Relaxed crystal structures

EuCd2Sb2 (P-3m1), relaxed in r2SCAN+rVV10:
{"group": "P-3m1", "cell": {"a": 4.712, "c": 7.611}, "sites": [["Eu", "1a", 0, 0, 0], ["Cd", "2d", "1/3", "2/3", 0.3658], ["Sb", "2d", "1/3", "2/3", 0.7561]]}

EuCd2As2 (P-3m1), relaxed in r2SCAN+rVV10:
{"group": "P-3m1", "cell": {"a": 4.44, "c": 7.211}, "sites": [["Eu", "1a", 0, 0, 0], ["Cd", "2d", "1/3", "2/3", 0.3649], ["As", "2d", "1/3", "2/3", 0.7571]]}

EuAl2Ge2 (P-3m1), relaxed in r2SCAN+rVV10:
{"group": "P-3m1", "cell": {"a": 4.206, "c": 7.138}, "sites": [["Eu", "1a", 0, 0, 0], ["Al", "2d", "1/3", "2/3", 0.3703], ["Ge", "2d", "1/3", "2/3", 0.7352]]}

Li2EuTe2 (P-3m1), relaxed in r2SCAN+rVV10:
{"group": "P-3m1", "cell": {"a": 4.592, "c": 7.557}, "sites": [["Eu", "1a", 0, 0, 0], ["Li", "2d", "1/3", "2/3", 0.3752], ["Te", "2d", "1/3", "2/3", 0.7463]]}

EuPb2As2 (P-3m1), relaxed in r2SCAN+rVV10:
{"group": "P-3m1", "cell": {"a": 4.236, "c": 9.6}, "sites": [["Eu", "1a", 0, 0, 0], ["Pb", "2d", "1/3", "2/3", 0.3431], ["As", "2d", "1/3", "2/3", 0.8115]]}

EuPb2As2 (P-3m1), relaxed in PBE:
{"group": "P-3m1", "cell": {"a": 4.307, "c": 9.747}, "sites": [["Eu", "1a", 0, 0, 0], ["Pb", "2d", "1/3", "2/3", 0.337], ["As", "2d", "1/3", "2/3", 0.8162]]}

EuTl2As2 (R-3m), relaxed in r2SCAN+rVV10:
{"group": "R-3m", "cell": {"a": 4.331, "c": 26.795}, "sites": [["Eu", "3a", 0, 0, 0], ["Tl", "6c", 0, 0, 0.4463], ["As", "6c", 0, 0, 0.2673]]}

Ba2EuPt2 (P-3m1), relaxed in PBE:
{"group": "P-3m1", "cell": {"a": 4.538, "c": 10.584}, "sites": [["Eu", "1a", 0, 0, 0], ["Ba", "2d", "1/3", "2/3", 0.2983], ["Pt", "2d", "1/3", "2/3", 0.858]]}

CaEu2Pt2 (P-3m1), relaxed in PBE:
{"group": "P-3m1", "cell": {"a": 4.311, "c": 9.404}, "sites": [["Ca", "1a", 0, 0, 0], ["Eu", "2d", "1/3", "2/3", 0.3274], ["Pt", "2d", "1/3", "2/3", 0.8276]]}

K2EuPt2 (P-3m1), relaxed in PBE:
{"group": "P-3m1", "cell": {"a": 4.927, "c": 7.318}, "sites": [["Eu", "1a", 0, 0, 0], ["K", "2d", "1/3", "2/3", 0.3486], ["Pt", "2d", "1/3", "2/3", 0.8833]]}

Ba2EuAu2 (P-3m1), relaxed in PBE:
{"group": "P-3m1", "cell": {"a": 4.674, "c": 10.991}, "sites": [["Eu", "1a", 0, 0, 0], ["Ba", "2d", "1/3", "2/3", 0.3147], ["Au", "2d", "1/3", "2/3", 0.8504]]}

EuCu2Te2 (P-3m1), relaxed in r2SCAN+rVV10:
{"group": "P-3m1", "cell": {"a": 4.391, "c": 7.267}, "sites": [["Eu", "1a", 0, 0, 0], ["Cu", "2d", "1/3", "2/3", 0.3554], ["Te", "2d", "1/3", "2/3", 0.7283]]}

EuZn2As2 (P-3m1), relaxed in r2SCAN+rVV10:
{"group": "P-3m1", "cell": {"a": 4.184, "c": 7.021}, "sites": [["Eu", "1a", 0, 0, 0], ["Zn", "2d", "1/3", "2/3", 0.3671], ["As", "2d", "1/3", "2/3", 0.7343]]}

EuBe2As2 (P-3m1), relaxed in r2SCAN+rVV10:
{"group": "P-3m1", "cell": {"a": 3.9, "c": 6.902}, "sites": [["Eu", "1a", 0, 0, 0], ["Be", "2d", "1/3", "2/3", 0.3753], ["As", "2d", "1/3", "2/3", 0.7129]]}
